Relaxed crystal structures

Ag2MgSiTeSe3 (Cm), relaxed in r2SCAN:
{"group": "Cm", "cell": {"a": 8.412, "b": 8.25, "c": 7.392, "beta": 124.09}, "sites": [["Ag", "4b", 0, 0.2324, 0], ["Mg", "2a", 0.4948, 0, 0.4752], ["Si", "2a", 0.9799, 0, 0.4821], ["Te", "2a", 0.3408, 0, 0.7297], ["Se", "2a", 0.8672, 0, 0.7005], ["Se", "4b", 0.3767, 0.2753, 0.2593]]}

Cu2MgGeTeSe3 (Cm), relaxed in r2SCAN:
{"group": "Cm", "cell": {"a": 8.262, "b": 8.231, "c": 6.943, "beta": 125.77}, "sites": [["Cu", "4b", 0, 0.2375, 0], ["Mg", "2a", 0.4976, 0, 0.4678], ["Ge", "2a", 0.9819, 0, 0.4845], ["Te", "2a", 0.3684, 0, 0.7602], ["Se", "2a", 0.8826, 0, 0.7492], ["Se", "4b", 0.3585, 0.2667, 0.2216]]}

CaCu2SiTeSe3 (Cm), relaxed in r2SCAN:
{"group": "Cm", "cell": {"a": 8.361, "b": 8.863, "c": 6.444, "beta": 126.3}, "sites": [["Cu", "4b", 0, 0.2476, 0], ["Ca", "2a", 0.5194, 0, 0.3733], ["Si", "2a", 1.0069, 0, 0.4998], ["Te", "2a", 0.3776, 0, 0.7459], ["Se", "2a", 0.9376, 0, 0.7935], ["Se", "4b", 0.3608, 0.2943, 0.2373]]}

CaCu2SiSe4 (I-42m), relaxed in r2SCAN:
{"group": "I-42m", "cell": {"a": 6.153, "c": 9.728}, "sites": [["Ca", "2a", 0, 0, 0], ["Si", "2b", 0, 0, 0.5], ["Cu", "4d", 0, 0.5, 0.25], ["Se", "8i", 0.2898, 0.2898, 0.1396]]}

Ag2MgSiTeS3 (Cm), relaxed in r2SCAN:
{"group": "Cm", "cell": {"a": 8.136, "b": 7.835, "c": 7.159, "beta": 123.96}, "sites": [["Ag", "4b", 0, 0.2085, 0], ["Mg", "2a", 0.487, 0, 0.458], ["Si", "2a", 0.9667, 0, 0.4667], ["Te", "2a", 0.3373, 0, 0.7287], ["S", "2a", 0.8504, 0, 0.6694], ["S", "4b", 0.3716, 0.2785, 0.253]]}
